Relaxed structures from a DFT study of the reaction SiH3CH3(g) → SiH2CH3* + H* (dissociative adsorption) at the two atoms of one dimer (bare Si and bare Si) on clean Si0.75Ge0.25(001)-2×1, strained to the lattice of Si (−1.0%)

They can include metastable forms and reference structures, such as a clean host or a free molecule. Learned potentials proposed many of the starting structures, and made any amorphous part.

A slab (CGe27H38Si86), relaxed in r2SCAN+rVV10 with the first 64 atoms held:
152
Lattice="15.3748 0 0 0 15.3748 0 0 0 27.5" pbc="T T F"
H 1.922 0.796 6.033
H 5.766 0.796 6.033
H 9.609 0.796 6.033
H 13.453 0.758 6
H 1.922 3.047 6.033
H 5.766 3.047 6.033
H 9.609 3.047 6.033
H 13.453 3.085 6
H 1.922 4.64 6.033
H 5.766 4.64 6.033
H 9.609 4.602 6
H 13.453 4.602 6
H 1.922 6.891 6.033
H 5.766 6.891 6.033
H 9.609 6.929 6
H 13.453 6.929 6
H 1.922 8.446 6
H 5.766 8.483 6.033
H 9.609 8.483 6.033
H 13.453 8.483 6.033
H 5.766 10.735 6.033
H 9.609 10.735 6.033
H 13.453 10.735 6.033
H 1.922 10.773 6
H 1.922 12.327 6.033
H 5.766 12.327 6.033
H 9.609 12.327 6.033
H 13.453 12.327 6.033
H 1.922 14.579 6.033
H 5.766 14.579 6.033
H 9.609 14.579 6.033
H 13.453 14.579 6.033
Si 1.922 1.922 7.009
Si 5.766 1.922 7.009
Si 9.609 1.922 7.009
Ge 13.453 1.922 7.009
Si 1.922 5.766 7.009
Si 5.766 5.766 7.009
Ge 9.609 5.766 7.009
Ge 13.453 5.766 7.009
Ge 1.922 9.609 7.009
Si 5.766 9.609 7.009
Si 9.609 9.609 7.009
Si 13.453 9.609 7.009
Si 1.922 13.453 7.009
Si 5.766 13.453 7.009
Si 9.609 13.453 7.009
Si 13.453 13.453 7.009
Si 0 1.922 8.391
Ge 3.844 1.922 8.391
Si 7.687 1.922 8.391
Si 11.531 1.922 8.391
Ge 0 5.766 8.391
Si 3.844 5.766 8.391
Si 7.687 5.766 8.391
Si 11.531 5.766 8.391
Si 0 9.609 8.391
Si 3.844 9.609 8.391
Si 7.687 9.609 8.391
Si 11.531 9.609 8.391
Ge 0 13.453 8.391
Ge 3.844 13.453 8.391
Si 7.687 13.453 8.391
Si 11.531 13.453 8.391
Si 7.605 3.846 9.736
Si 11.561 3.843 9.738
Si 3.896 7.692 9.749
Si 7.653 11.529 9.741
Si 11.533 11.53 9.738
Si 7.677 0 9.758
Ge 11.585 0.001 9.797
Si 15.356 0.026 9.776
Si 15.32 3.816 9.777
Si 3.843 3.867 9.77
Si 0.021 7.714 9.767
Ge 7.673 7.688 9.792
Ge 11.578 7.687 9.786
Si 3.841 11.508 9.765
Si 15.344 11.505 9.766
Ge 3.908 15.37 9.84
Ge 9.574 3.843 11.043
Si 1.965 7.696 11.046
Si 9.59 11.526 11.026
Si 1.909 0.007 11.079
Si 9.599 0.005 11.083
Si 1.889 3.838 11.053
Si 9.634 7.69 11.118
Si 1.901 11.529 11.055
Si 13.422 3.809 11.209
Si 5.729 3.85 11.189
Si 5.757 7.695 11.218
Ge 13.428 11.526 11.232
Ge 5.747 11.551 11.23
Si 13.507 0.009 11.256
Ge 13.528 7.707 11.273
Si 5.843 15.349 11.255
Si 1.918 1.924 12.398
Si 9.603 1.913 12.424
Si 1.915 5.767 12.375
Si 9.623 5.77 12.425
Si 1.925 9.612 12.398
Si 9.63 9.633 12.403
Si 9.589 13.437 12.364
Si 1.922 13.458 12.391
Ge 5.747 1.929 12.642
Si 13.407 1.922 12.645
Ge 5.747 5.772 12.646
Si 13.498 13.471 12.648
Ge 13.464 5.711 12.702
Ge 5.784 9.585 12.707
Si 13.462 9.626 12.72
Si 5.791 13.47 12.69
Si 3.716 1.813 13.93
Si 11.406 1.832 13.923
Si 11.401 5.839 13.943
Si 3.71 5.881 13.924
Si 0.116 9.732 13.949
Si 0.11 13.333 13.931
Si 7.817 13.328 13.932
Ge 11.455 13.542 13.926
Si 3.749 13.59 13.906
Ge 0.056 2.028 13.961
Ge 7.773 2.05 14.02
Si 0.15 5.654 13.955
Ge 7.793 5.676 14.012
Si 3.719 9.46 13.955
Si 11.441 9.488 13.958
Si 7.849 9.741 13.969
Si 2.876 3.846 14.65
Si 0.997 7.699 14.676
Si 8.732 7.725 14.701
Ge 2.874 11.535 14.738
Si 10.531 11.497 14.7
Si 0.982 15.349 14.695
Si 8.695 15.358 14.663
Si 10.65 3.836 14.895
Si 10.906 0.021 15.399
Si 0.688 3.873 15.434
Si 3.208 7.665 15.413
Si 10.953 7.666 15.404
Si 0.573 11.539 15.437
Si 8.311 11.548 15.44
Ge 3.268 0.001 15.529
Ge 8.286 3.856 15.682
H 13.365 4.956 16.395
H 11.231 3.799 16.527
H 13.576 1.88 16.604
Si 12.595 4.041 17.258
C 13.327 2.368 17.548
H 12.63 1.731 18.093
H 14.247 2.471 18.128
H 12.118 4.72 18.484

A slab (CGe27H38Si86), relaxed in r2SCAN+rVV10 with the first 64 atoms held:
152
Lattice="15.3748 0 0 0 15.3748 0 0 0 27.5" pbc="T T F"
H 1.922 0.796 6.033
H 5.766 0.796 6.033
H 9.609 0.796 6.033
H 13.453 0.758 6
H 1.922 3.047 6.033
H 5.766 3.047 6.033
H 9.609 3.047 6.033
H 13.453 3.085 6
H 1.922 4.64 6.033
H 5.766 4.64 6.033
H 9.609 4.602 6
H 13.453 4.602 6
H 1.922 6.891 6.033
H 5.766 6.891 6.033
H 9.609 6.929 6
H 13.453 6.929 6
H 1.922 8.446 6
H 5.766 8.483 6.033
H 9.609 8.483 6.033
H 13.453 8.483 6.033
H 5.766 10.735 6.033
H 9.609 10.735 6.033
H 13.453 10.735 6.033
H 1.922 10.773 6
H 1.922 12.327 6.033
H 5.766 12.327 6.033
H 9.609 12.327 6.033
H 13.453 12.327 6.033
H 1.922 14.579 6.033
H 5.766 14.579 6.033
H 9.609 14.579 6.033
H 13.453 14.579 6.033
Si 1.922 1.922 7.009
Si 5.766 1.922 7.009
Si 9.609 1.922 7.009
Ge 13.453 1.922 7.009
Si 1.922 5.766 7.009
Si 5.766 5.766 7.009
Ge 9.609 5.766 7.009
Ge 13.453 5.766 7.009
Ge 1.922 9.609 7.009
Si 5.766 9.609 7.009
Si 9.609 9.609 7.009
Si 13.453 9.609 7.009
Si 1.922 13.453 7.009
Si 5.766 13.453 7.009
Si 9.609 13.453 7.009
Si 13.453 13.453 7.009
Si 0 1.922 8.391
Ge 3.844 1.922 8.391
Si 7.687 1.922 8.391
Si 11.531 1.922 8.391
Ge 0 5.766 8.391
Si 3.844 5.766 8.391
Si 7.687 5.766 8.391
Si 11.531 5.766 8.391
Si 0 9.609 8.391
Si 3.844 9.609 8.391
Si 7.687 9.609 8.391
Si 11.531 9.609 8.391
Ge 0 13.453 8.391
Ge 3.844 13.453 8.391
Si 7.687 13.453 8.391
Si 11.531 13.453 8.391
Si 7.605 3.848 9.739
Si 11.561 3.841 9.736
Si 3.898 7.692 9.75
Si 7.654 11.528 9.742
Si 11.531 11.53 9.738
Si 7.674 0.002 9.76
Ge 11.585 0.001 9.796
Si 15.357 0.026 9.775
Si 15.32 3.817 9.776
Si 3.842 3.868 9.772
Si 0.023 7.714 9.764
Ge 7.675 7.684 9.796
Ge 11.582 7.688 9.781
Si 3.842 11.508 9.765
Si 15.343 11.506 9.766
Ge 3.907 15.372 9.841
Ge 9.578 3.834 11.043
Si 1.966 7.696 11.044
Si 9.591 11.516 11.029
Si 1.908 0.01 11.079
Si 1.888 3.838 11.055
Si 9.645 7.678 11.117
Si 1.901 11.532 11.054
Si 9.598 15.373 11.08
Si 13.42 3.811 11.204
Si 5.728 3.853 11.195
Si 5.755 7.691 11.224
Ge 13.426 11.529 11.23
Ge 5.747 11.553 11.232
Si 13.507 0.009 11.252
Ge 13.531 7.713 11.265
Si 5.84 15.356 11.261
Si 1.906 1.924 12.401
Si 9.589 1.904 12.428
Si 1.912 5.769 12.374
Si 9.632 5.754 12.427
Si 1.92 9.612 12.393
Si 9.626 9.621 12.4
Si 9.588 13.431 12.362
Si 1.921 13.46 12.39
Si 13.405 1.922 12.636
Si 13.496 13.475 12.645
Ge 5.731 1.938 12.655
Ge 13.458 5.717 12.687
Ge 5.74 5.77 12.662
Ge 5.781 9.583 12.709
Si 13.45 9.629 12.713
Si 5.787 13.474 12.69
Si 3.695 1.824 13.944
Si 11.415 1.836 13.925
Si 0.136 5.648 13.945
Si 3.695 5.869 13.937
Si 0.104 9.737 13.937
Si 0.108 13.338 13.928
Si 7.815 13.339 13.927
Si 3.746 13.595 13.908
Ge 11.453 13.554 13.924
Ge 0.042 2.027 13.966
Ge 7.76 2.054 14.039
Ge 7.819 5.697 13.987
Si 11.427 5.875 13.971
Si 3.71 9.459 13.951
Si 11.431 9.477 13.953
Si 7.858 9.727 13.953
Si 2.824 3.848 14.674
Si 10.57 3.858 14.72
Si 0.968 7.698 14.658
Ge 2.871 11.538 14.734
Si 10.541 11.498 14.681
Si 0.977 15.353 14.7
Si 8.694 15.366 14.679
Si 8.667 7.736 14.879
Si 10.911 0.029 15.408
Si 3.172 7.665 15.402
Si 0.572 11.539 15.426
Si 8.324 11.546 15.412
Ge 3.265 0.002 15.535
Si 0.625 3.874 15.453
Si 10.984 7.69 15.467
Ge 8.315 3.884 15.663
H 5.977 6.588 16.528
H 8.073 7.785 16.555
H 5.698 9.659 16.563
Si 6.739 7.565 17.331
C 5.937 9.219 17.533
H 5.003 9.099 18.087
H 6.587 9.908 18.073
H 7.229 6.967 18.594

A slab (CGe27H38Si86), relaxed in r2SCAN+rVV10 with the first 64 atoms held:
152
Lattice="15.3748 0 0 0 15.3748 0 0 0 27.5" pbc="T T F"
H 1.922 0.796 6.033
H 5.766 0.796 6.033
H 9.609 0.796 6.033
H 13.453 0.758 6
H 1.922 3.047 6.033
H 5.766 3.047 6.033
H 9.609 3.047 6.033
H 13.453 3.085 6
H 1.922 4.64 6.033
H 5.766 4.64 6.033
H 9.609 4.602 6
H 13.453 4.602 6
H 1.922 6.891 6.033
H 5.766 6.891 6.033
H 9.609 6.929 6
H 13.453 6.929 6
H 1.922 8.446 6
H 5.766 8.483 6.033
H 9.609 8.483 6.033
H 13.453 8.483 6.033
H 5.766 10.735 6.033
H 9.609 10.735 6.033
H 13.453 10.735 6.033
H 1.922 10.773 6
H 1.922 12.327 6.033
H 5.766 12.327 6.033
H 9.609 12.327 6.033
H 13.453 12.327 6.033
H 1.922 14.579 6.033
H 5.766 14.579 6.033
H 9.609 14.579 6.033
H 13.453 14.579 6.033
Si 1.922 1.922 7.009
Si 5.766 1.922 7.009
Si 9.609 1.922 7.009
Ge 13.453 1.922 7.009
Si 1.922 5.766 7.009
Si 5.766 5.766 7.009
Ge 9.609 5.766 7.009
Ge 13.453 5.766 7.009
Ge 1.922 9.609 7.009
Si 5.766 9.609 7.009
Si 9.609 9.609 7.009
Si 13.453 9.609 7.009
Si 1.922 13.453 7.009
Si 5.766 13.453 7.009
Si 9.609 13.453 7.009
Si 13.453 13.453 7.009
Si 0 1.922 8.391
Ge 3.844 1.922 8.391
Si 7.687 1.922 8.391
Si 11.531 1.922 8.391
Ge 0 5.766 8.391
Si 3.844 5.766 8.391
Si 7.687 5.766 8.391
Si 11.531 5.766 8.391
Si 0 9.609 8.391
Si 3.844 9.609 8.391
Si 7.687 9.609 8.391
Si 11.531 9.609 8.391
Ge 0 13.453 8.391
Ge 3.844 13.453 8.391
Si 7.687 13.453 8.391
Si 11.531 13.453 8.391
Si 7.605 3.848 9.74
Si 11.559 3.843 9.738
Si 7.654 11.529 9.741
Si 11.534 11.531 9.736
Si 7.673 0.001 9.76
Ge 11.584 -0.001 9.794
Si 15.357 0.025 9.774
Si 15.319 3.818 9.777
Si 3.842 3.868 9.772
Si 0.025 7.714 9.764
Si 3.898 7.691 9.751
Ge 7.675 7.683 9.798
Ge 11.581 7.686 9.782
Si 3.842 11.509 9.765
Si 15.344 11.506 9.765
Ge 3.907 15.371 9.841
Ge 9.577 3.84 11.048
Si 1.967 7.696 11.046
Si 9.593 11.52 11.025
Si 1.908 0.009 11.079
Si 1.888 3.84 11.055
Si 9.644 7.675 11.12
Si 1.901 11.531 11.054
Si 9.598 15.37 11.079
Si 13.506 0.008 11.25
Si 13.419 3.813 11.206
Si 5.727 3.854 11.196
Si 5.755 7.69 11.226
Ge 13.427 11.53 11.229
Ge 5.747 11.552 11.23
Ge 13.531 7.714 11.264
Si 5.838 15.353 11.261
Si 1.907 1.925 12.399
Si 9.595 1.903 12.421
Si 1.909 5.769 12.378
Si 9.626 5.755 12.445
Si 1.922 9.613 12.394
Si 9.632 9.625 12.39
Si 9.587 13.43 12.366
Si 1.92 13.459 12.391
Si 13.405 1.922 12.633
Si 13.494 13.476 12.645
Ge 5.727 1.936 12.652
Ge 13.458 5.722 12.69
Ge 5.738 5.767 12.668
Ge 5.781 9.585 12.706
Si 13.454 9.63 12.711
Si 5.786 13.471 12.693
Si 3.692 1.83 13.944
Si 11.417 1.838 13.921
Si 3.693 5.874 13.943
Si 11.433 9.487 13.945
Si 0.108 9.732 13.94
Si 7.863 9.727 13.934
Si 0.106 13.336 13.928
Si 7.813 13.325 13.934
Si 3.744 13.596 13.909
Ge 11.453 13.557 13.929
Ge 0.041 2.024 13.96
Ge 7.764 2.037 14.02
Si 0.135 5.653 13.951
Ge 7.809 5.689 14.013
Si 11.43 5.884 13.983
Si 3.714 9.468 13.951
Si 2.816 3.852 14.678
Si 10.582 3.861 14.723
Si 0.978 7.698 14.676
Ge 2.863 11.542 14.737
Si 10.54 11.502 14.687
Si 0.976 15.35 14.698
Si 8.693 15.353 14.677
Si 8.666 7.741 14.877
Si 10.909 0.033 15.409
Si 3.19 7.676 15.408
Si 0.561 11.538 15.43
Si 8.317 11.528 15.416
Ge 3.264 0.005 15.534
Si 0.613 3.871 15.451
Si 10.983 7.708 15.466
Ge 8.323 3.845 15.658
H 7.814 7.975 16.402
H 5.97 5.714 17.117
H 8.911 6.257 17.734
H 5.325 7.2 17.834
Si 7.794 7.22 17.767
C 6.117 6.454 17.906
H 8.062 8.329 18.71
H 6.029 5.943 18.868
